Relaxed crystal structures

CaIn2Se4 (R-3m), relaxed in r2SCAN+rVV10:
{"group": "R-3m", "cell": {"a": 4.176, "c": 40.482}, "sites": [["Ca", "3a", 0, 0, 0], ["In", "6c", 0, 0, 0.2331], ["Se", "6c", 0, 0, 0.2945], ["Se", "6c", 0, 0, 0.1285]]}
